Relaxed structures: I-42d CuGaTe2(110) on P3221 SiO2(01-11)

2 cells of CuGaTe2(110) on 3 of SiO2(01-11), with [1-11] along [1-213]; the film is strained by −0.4% and −1.2% in the plane and +0.6% along its normal. The learned potential PET-MAD placed the film on the substrate, for up to three pairs of terminations. DFT then relaxed up to 6 Å on each side of the interface, with the rest of the substrate held and the rest of the film rigid, and the same atoms of each slab alone.

The interface (22 Cu, 22 Ga, 108 O, 54 Si and 44 Te atoms), relaxed in r2SCAN+rVV10:
250
Lattice="-2.437 6.8404 0 -12.185 -6.8404 0 0 0 56" pbc="T T F"
O -13.514 -1.362 6.819
O -8.64 -1.362 6.819
O -3.766 -1.362 6.819
O -10.377 -3.368 7.618
O -7.94 3.472 7.618
O -3.065 3.472 7.618
Si -9.454 -2.025 7.933
Si -4.58 -2.025 7.933
Si -2.143 4.815 7.933
O -12.298 -5.225 8.083
O -9.861 1.616 8.083
O -4.987 1.616 8.083
Si -10.875 -4.575 8.503
Si -8.438 2.265 8.503
Si -3.564 2.265 8.503
O -12.319 0.99 8.632
O -7.445 0.99 8.632
O -2.571 0.99 8.632
O -10.539 -0.976 8.722
O -5.665 -0.976 8.722
O -3.228 5.864 8.722
Si -10.815 0.562 8.788
Si -5.941 0.562 8.788
Si -1.067 0.562 8.788
O -13.479 -2.534 9.291
O -8.605 -2.534 9.291
O -6.168 4.306 9.291
O -11.085 -4.132 10.064
O -8.648 2.708 10.064
O -3.774 2.708 10.064
O -10.47 0.84 10.734
O -5.596 0.84 10.734
O -0.722 0.84 10.734
Si -13.465 -2.137 10.822
Si -8.591 -2.137 10.822
Si -6.154 4.703 10.822
O -12.473 -0.868 11.106
O -7.599 -0.867 11.106
O -2.725 -0.868 11.106
Si -12.012 -4.604 11.256
Si -9.575 2.236 11.256
Si -4.701 2.236 11.256
O -10.006 -1.704 11.457
O -5.132 -1.704 11.457
O -2.695 5.136 11.457
O -13.042 -3.454 11.685
O -8.168 -3.454 11.685
Si -11.025 -0.511 11.676
Si -6.151 -0.511 11.676
Si -1.277 -0.511 11.676
O -5.731 3.386 11.685
O -11.078 -4.918 12.511
O -8.641 1.922 12.511
O -3.767 1.922 12.511
O -11.078 -0.194 13.252
O -6.204 -0.194 13.252
O -1.33 -0.194 13.252
Si -11.053 -4.657 14.107
Si -8.616 2.183 14.107
Si -3.742 2.183 14.107
O -12.947 -1.725 14.255
O -8.073 -1.725 14.255
O -3.199 -1.725 14.255
O -10.093 -3.396 14.427
O -7.656 3.445 14.427
O -2.782 3.444 14.427
Si -12.012 -0.438 14.542
Si -7.138 -0.438 14.542
Si -2.264 -0.438 14.542
O -12.53 -4.321 14.657
O -10.093 2.519 14.657
O -5.219 2.519 14.657
O -12.947 0.849 14.83
O -8.073 0.849 14.83
O -3.199 0.849 14.83
Si -13.49 -3.06 14.978
Si -8.616 -3.06 14.978
Si -6.179 3.78 14.978
O -11.078 -0.683 15.833
O -6.204 -0.683 15.833
O -1.33 -0.683 15.833
O -13.515 -2.799 16.573
O -8.641 -2.799 16.573
O -6.204 4.042 16.573
Si -11.053 -0.421 17.428
Si -6.179 -0.421 17.428
Si -1.305 -0.421 17.428
O -10.51 -4.33 17.577
O -8.073 2.51 17.577
O -3.199 2.51 17.577
O -10.093 0.84 17.749
O -5.219 0.84 17.749
O -0.345 0.84 17.749
Si -9.575 -3.043 17.864
Si -7.138 3.797 17.864
Si -2.264 3.797 17.864
O -12.53 -0.085 17.979
O -7.656 -0.085 17.979
O -2.782 -0.085 17.979
O -10.51 -1.756 18.151
O -5.636 -1.756 18.151
O -3.199 5.085 18.151
Si -11.053 -5.665 18.299
Si -8.616 1.176 18.299
Si -3.742 1.176 18.299
O -8.641 -3.287 19.154
O -6.204 3.553 19.154
O -1.33 3.553 19.154
O -11.078 -5.403 19.895
O -8.641 1.437 19.895
O -3.767 1.437 19.895
Si -13.447 -3.013 20.744
Si -8.573 -2.985 20.759
O -0.836 -0.074 20.794
Si -6.181 3.814 20.762
O -12.475 -1.757 21.03
O -7.595 -1.734 21.111
O -5.217 5.076 21.064
Si -12.04 -5.677 21.151
O -10.448 -0.07 21.158
O -5.515 -0.108 21.185
Si -9.513 1.246 21.239
O -2.752 4.169 21.247
O -10.051 -2.663 21.302
Si -4.624 1.236 21.263
O -5.201 -2.703 21.362
O -12.902 -4.344 21.483
O -8.037 -4.323 21.463
O -5.616 2.489 21.469
Si -3.727 5.419 21.567
Si -11.041 -1.46 21.722
Si -6.149 -1.463 21.804
O -11.094 -6.089 22.38
O -8.42 1.167 22.411
O -3.622 1.205 22.535
O -3.654 5.672 23.15
O -11.217 -1.428 23.32
O -6.232 -1.361 23.422
Si -11.02 -5.714 23.944
Si -8.506 1.407 24.007
O -10.086 -4.436 24.137
Si -3.607 1.288 24.152
O -8.351 -2.602 24.314
O -12.528 -5.334 24.406
O -10.013 1.749 24.408
O -7.482 2.603 24.434
O -5.374 4.16 24.407
Si -4.435 5.488 24.55
Si -7.321 -1.408 24.648
O -2.993 -0.073 24.729
O -8.082 0.019 24.685
O -5.093 1.551 24.748
O -2.693 2.548 24.669
Si -11.921 -1.368 24.766
O -12.978 -0.15 24.792
Si -8.722 -4.064 24.991
O -12.745 -2.74 25.078
Si -6.026 2.853 25.107
Si -1.173 2.633 25.189
O -3.373 5.401 25.748
O -10.804 -1.094 25.892
O -6.778 -1.589 26.166
Cu -9.266 -4.093 27.181
Te -8.258 1.581 27.444
Ga -3.753 5.951 27.445
Te -3.776 -1.552 27.55
Cu -6.039 2.81 27.47
Ga -7.839 -1.015 27.552
Te -0.687 1.745 27.551
Te -10.387 -1.894 27.65
Te -4.64 1.682 29.426
Te -9.331 -5.202 29.494
Cu -11.82 -0.908 29.473
Te -2.116 5.236 29.458
Ga -2.183 2.635 29.552
Ga -9.26 2.418 29.691
Te -6.909 -1.807 29.838
Cu -4.57 -0.855 29.83
Te -10.674 -1.693 31.632
Ga -10.614 -4.329 31.666
Te -0.946 1.684 31.707
Ga -5.722 2.529 31.706
Cu -3.215 5.975 31.654
Te -3.201 -1.687 31.751
Cu -8.271 -0.943 31.776
Te -8.156 1.581 31.872
Te -7.003 -1.774 33.805
Te -2.129 5.066 33.805
Te -9.383 -5.111 33.9
Ga -11.841 -0.892 33.855
Ga -4.53 -0.892 33.855
Te -4.51 1.73 33.9
Cu -9.402 2.521 33.85
Cu -2.091 2.521 33.85
Te -8.167 1.731 35.941
Te -0.856 1.731 35.941
Cu -10.621 -4.32 35.988
Te -10.657 -1.776 36.036
Te -3.346 -1.776 36.036
Ga -8.185 -0.892 35.988
Cu -5.747 2.52 35.988
Ga -3.311 5.949 35.988
Te -9.44 -5.194 38.077
Cu -11.838 -0.899 38.122
Cu -4.527 -0.899 38.122
Te -4.566 1.646 38.077
Ga -9.404 2.528 38.127
Ga -2.093 2.528 38.127
Te -6.947 -1.69 38.172
Te -2.072 5.15 38.172
Te -10.604 -1.689 40.213
Te -3.293 -1.689 40.213
Ga -10.622 -4.312 40.26
Cu -8.184 -0.9 40.26
Te -8.22 1.644 40.308
Te -0.909 1.644 40.308
Ga -5.748 2.529 40.26
Cu -3.31 5.94 40.26
Te -7.003 -1.774 42.349
Te -2.129 5.066 42.349
Te -9.383 -5.111 42.444
Ga -11.841 -0.892 42.399
Ga -4.53 -0.892 42.399
Te -4.51 1.73 42.444
Cu -9.402 2.521 42.394
Cu -2.091 2.521 42.394
Cu -10.639 -4.321 44.527
Ga -8.163 -0.885 44.531
Te -8.191 1.737 44.483
Te -0.88 1.737 44.483
Cu -5.765 2.519 44.527
Ga -3.289 5.955 44.531
Te -10.643 -1.766 44.601
Te -3.332 -1.766 44.601
Te -9.466 -5.281 46.593
Te -4.593 1.56 46.593
Te -6.901 -1.686 46.687
Ga -9.473 2.537 46.661
Ga -2.162 2.537 46.661
Te -2.027 5.154 46.687
Cu -11.684 -1.048 46.857
Cu -4.373 -1.048 46.857
Ga -10.975 -3.908 48.208
Cu -8.634 -0.669 48.178
Cu -1.323 -0.669 48.178
Ga -6.101 2.933 48.208
Te -8.325 1.759 48.877
Te -1.014 1.759 48.877
Te -10.716 -1.607 49.177
Te -3.405 -1.607 49.177

The strained slab of I-42d CuGaTe2(110) alone (22 Cu, 22 Ga and 44 Te atoms), relaxed in r2SCAN+rVV10:
88
Lattice="-2.437 6.8404 0 -12.185 -6.8404 0 0 0 35.84" pbc="T T F"
Te -10.771 -1.738 6.891
Te -3.46 -1.738 6.891
Te -8.292 1.753 7.173
Te -0.981 1.753 7.173
Ga -8.67 -0.737 7.827
Ga -1.359 -0.737 7.826
Cu -10.981 -4.009 7.861
Cu -6.107 2.831 7.862
Cu -11.667 -1.026 9.189
Cu -4.356 -1.026 9.189
Te -9.442 -5.277 9.358
Te -4.568 1.563 9.358
Ga -9.442 2.548 9.386
Ga -2.131 2.548 9.386
Te -6.882 -1.676 9.453
Te -2.008 5.165 9.453
Te -10.616 -1.747 11.44
Te -3.305 -1.747 11.44
Ga -10.636 -4.373 11.518
Cu -8.196 -0.92 11.514
Ga -5.762 2.467 11.518
Cu -3.322 5.921 11.514
Te -8.25 1.626 11.558
Te -0.939 1.626 11.558
Te -7.015 -1.815 13.598
Ga -11.853 -0.933 13.648
Ga -4.542 -0.933 13.648
Cu -9.413 2.48 13.643
Cu -2.102 2.48 13.643
Te -2.141 5.025 13.598
Te -9.395 -5.151 13.693
Te -4.521 1.689 13.693
Te -8.179 1.691 15.734
Te -0.868 1.691 15.734
Cu -10.633 -4.361 15.781
Te -10.669 -1.817 15.829
Te -3.358 -1.817 15.829
Ga -8.197 -0.932 15.781
Cu -5.758 2.479 15.781
Ga -3.323 5.908 15.781
Te -9.452 -5.235 17.87
Cu -11.85 -0.94 17.915
Cu -4.539 -0.94 17.915
Te -4.578 1.605 17.87
Ga -9.416 2.487 17.92
Ga -2.105 2.487 17.92
Te -6.958 -1.731 17.965
Te -2.084 5.109 17.965
Te -10.616 -1.729 20.006
Te -3.305 -1.729 20.006
Ga -10.634 -4.353 20.053
Cu -8.195 -0.941 20.052
Te -8.232 1.603 20.101
Te -0.921 1.603 20.101
Ga -5.76 2.488 20.053
Cu -3.321 5.9 20.052
Te -7.015 -1.815 22.142
Te -2.141 5.025 22.142
Te -9.395 -5.151 22.237
Ga -11.853 -0.933 22.192
Ga -4.542 -0.933 22.192
Te -4.521 1.689 22.237
Cu -9.413 2.48 22.187
Cu -2.102 2.48 22.187
Cu -10.651 -4.362 24.32
Ga -8.175 -0.926 24.324
Te -8.203 1.696 24.276
Te -0.892 1.696 24.276
Cu -5.777 2.478 24.32
Ga -3.301 5.914 24.324
Te -10.655 -1.807 24.394
Te -3.344 -1.807 24.394
Te -9.478 -5.321 26.386
Te -4.604 1.519 26.386
Te -6.913 -1.727 26.48
Ga -9.485 2.496 26.453
Ga -2.174 2.496 26.453
Te -2.039 5.114 26.48
Cu -11.696 -1.089 26.65
Cu -4.385 -1.089 26.65
Ga -10.987 -3.948 28.001
Cu -8.646 -0.709 27.971
Cu -1.335 -0.709 27.971
Ga -6.113 2.892 28.001
Te -8.337 1.718 28.67
Te -1.026 1.718 28.67
Te -10.728 -1.648 28.97
Te -3.417 -1.648 28.97
